Relaxed structures: P-4m2 AlInAs2(001) [zincblende (100)] on P63/mmc YCuO2(11-20)

4 cells of AlInAs2(001) on 1 of YCuO2(11-20), with [1-10] along [1-100]; the film is strained by +4.1% and −3.1% in the plane and −0.4% along its normal. The learned potential PET-MAD placed the film on the substrate, for up to three pairs of terminations. DFT then relaxed up to 6 Å on each side of the interface, with the rest of the substrate held and the rest of the film rigid, and the same atoms of each slab alone.

The interface (16 Al, 32 As, 22 Cu, 16 In, 44 O and 22 Y atoms), relaxed in r2SCAN+rVV10:
152
Lattice="6.0948 0 0 0 11.3472 0 0 0 53.76" pbc="T T F"
O 4.213 1.042 6.514
O 4.219 4.618 6.524
O 1.883 6.714 6.516
O 1.874 10.29 6.527
Cu 4.247 2.83 6.62
Y 6.092 5.678 6.58
Cu 1.859 8.502 6.623
Y 6.092 11.343 6.583
Y 3.046 0 8.083
Y 3.046 5.668 8.083
O 0.992 1.038 8.181
Cu 0.941 2.838 8.221
O 0.99 4.637 8.181
O 5.099 6.71 8.182
Cu 5.145 8.509 8.226
O 5.1 10.308 8.186
O 4.061 1.022 9.929
Cu 4.072 2.836 9.914
O 4.062 4.65 9.932
O 2.033 6.694 9.929
Cu 2.027 8.509 9.913
O 2.033 10.323 9.931
Y 0 0.001 9.975
Y 6.094 5.674 9.974
Y 3.047 0 11.692
O 1.016 1.024 11.692
Cu 1.016 2.837 11.692
O 1.016 4.649 11.692
Y 3.047 5.674 11.692
O 5.079 6.698 11.692
Cu 5.079 8.51 11.692
O 5.079 10.323 11.692
Y 0 0 13.451
O 4.063 1.024 13.451
Cu 4.063 2.837 13.451
O 4.063 4.649 13.451
Y 0 5.674 13.451
O 2.032 6.698 13.451
Cu 2.032 8.51 13.451
O 2.032 10.323 13.451
Y 3.047 0 15.211
O 1.016 1.024 15.211
Cu 1.016 2.837 15.211
O 1.016 4.649 15.211
Y 3.047 5.674 15.211
O 5.079 6.698 15.211
Cu 5.079 8.51 15.211
O 5.079 10.323 15.211
Y 0 0 16.97
O 4.063 1.024 16.97
Cu 4.063 2.837 16.97
O 4.063 4.649 16.97
Y 0 5.674 16.97
O 2.032 6.698 16.97
Cu 2.032 8.51 16.97
O 2.032 10.323 16.97
Y 3.047 0 18.73
O 1.016 1.024 18.73
Cu 1.016 2.837 18.73
O 1.016 4.649 18.73
Y 3.047 5.674 18.73
O 5.079 6.698 18.73
Cu 5.079 8.51 18.73
O 5.079 10.323 18.73
O 2.009 10.312 20.447
Y 0.002 0.036 20.475
O 4.066 1.03 20.453
O 4.024 4.681 20.542
Y 6.08 5.636 20.489
O 1.99 6.716 20.462
Cu 1.973 8.516 20.451
Cu 4.04 2.853 20.553
O 1.081 1.062 22.215
Cu 1.068 2.873 22.21
Y 3.083 11.263 22.233
O 1.032 4.681 22.279
Y 3.02 5.834 22.267
O 5.152 6.701 22.322
Cu 5.249 8.503 22.311
O 5.206 10.3 22.32
O 4.254 1.157 23.508
Cu 4.15 2.912 23.616
Y 0.01 0.205 23.919
O 4.053 4.682 23.889
Y 6.072 5.596 24.007
O 2.022 10.38 23.997
O 1.946 6.625 24.119
Cu 1.886 8.49 24.122
In 2.96 5.295 25.678
In 3.005 10.537 25.971
As 1.306 3.42 26.345
As 4.858 0.809 26.636
As 4.843 6.724 26.632
As 1.271 8.888 26.779
Al 3.046 2.202 27.86
Al 0.007 4.947 27.92
Al 3.07 7.775 28.083
Al 0.035 10.594 28.11
As 1.601 0.742 29.31
As 4.584 3.537 29.289
As 1.54 6.301 29.352
As 4.577 9.198 29.408
In 0.029 2.108 30.931
In 3.076 4.944 30.931
In 0.029 7.781 30.931
In 3.076 10.618 30.931
As 4.6 0.689 32.526
As 1.553 3.526 32.526
As 4.6 6.363 32.526
As 1.553 9.2 32.526
Al 3.076 2.108 33.869
Al 0.029 4.944 33.869
Al 3.076 7.781 33.869
Al 0.029 10.618 33.869
As 1.553 0.689 35.212
As 4.6 3.526 35.212
As 1.553 6.363 35.212
As 4.6 9.2 35.212
In 0.029 2.108 36.807
In 3.076 4.944 36.807
In 0.029 7.781 36.807
In 3.076 10.618 36.807
As 4.6 0.689 38.401
As 1.553 3.526 38.401
As 4.6 6.363 38.401
As 1.553 9.2 38.401
Al 3.076 2.108 39.744
Al 0.029 4.944 39.744
Al 3.076 7.781 39.744
Al 0.029 10.618 39.744
As 1.553 0.689 41.087
As 4.6 3.526 41.087
As 1.553 6.363 41.087
As 4.6 9.2 41.087
In 0.029 2.108 42.682
In 3.076 4.944 42.682
In 0.029 7.781 42.682
In 3.076 10.618 42.682
As 4.607 0.706 44.274
As 1.55 3.507 44.273
As 4.607 6.38 44.274
As 1.55 9.18 44.273
Al 0.031 4.94 45.624
Al 0.031 10.614 45.624
Al 3.078 2.106 45.658
Al 3.078 7.779 45.658
As 1.812 0.395 47.062
As 4.346 3.815 47.061
As 1.812 6.068 47.062
As 4.346 9.488 47.061
In 0.023 2.095 47.257
In 0.023 7.768 47.257

The strained slab of P-4m2 AlInAs2(001) [zincblende (100)] alone (16 Al, 32 As and 16 In atoms), relaxed in r2SCAN+rVV10:
64
Lattice="6.0948 0 0 0 11.3472 0 0 0 34.56" pbc="T T F"
In 3.079 4.936 6.732
In 3.079 10.609 6.731
As 4.85 0.966 7.023
As 1.308 3.231 7.026
As 4.849 6.641 7.025
As 1.308 8.904 7.024
Al 0.031 4.936 8.432
Al 0.032 10.609 8.431
Al 3.08 2.098 8.474
Al 3.079 7.773 8.474
As 1.557 0.664 9.816
As 4.603 3.531 9.817
As 1.556 6.338 9.817
As 4.603 9.204 9.817
In 0.031 2.096 11.407
In 3.079 4.933 11.407
In 0.031 7.77 11.407
In 3.079 10.607 11.407
As 4.603 0.678 13.002
As 1.555 3.515 13.002
As 4.603 6.351 13.002
As 1.555 9.188 13.002
Al 3.079 2.096 14.345
Al 0.031 4.933 14.345
Al 3.079 7.77 14.345
Al 0.031 10.607 14.345
As 1.555 0.678 15.688
As 4.603 3.515 15.688
As 1.555 6.351 15.688
As 4.603 9.188 15.688
In 0.031 2.096 17.283
In 3.079 4.933 17.283
In 0.031 7.77 17.283
In 3.079 10.607 17.283
As 4.603 0.678 18.878
As 1.555 3.515 18.878
As 4.603 6.351 18.878
As 1.555 9.188 18.878
Al 3.079 2.096 20.221
Al 0.031 4.933 20.221
Al 3.079 7.77 20.221
Al 0.031 10.607 20.221
As 1.555 0.678 21.564
As 4.603 3.515 21.564
As 1.555 6.351 21.564
As 4.603 9.188 21.564
In 0.031 2.096 23.159
In 3.079 4.933 23.159
In 0.031 7.77 23.159
In 3.079 10.607 23.159
As 1.553 3.495 24.749
As 1.553 9.169 24.749
As 4.61 0.695 24.75
As 4.61 6.368 24.75
Al 3.08 2.094 26.134
Al 0.033 4.928 26.101
Al 3.08 7.768 26.134
Al 0.033 10.602 26.101
As 1.815 0.383 27.538
As 4.348 3.803 27.537
As 1.815 6.057 27.538
As 4.348 9.477 27.537
In 0.026 2.083 27.733
In 0.026 7.757 27.733
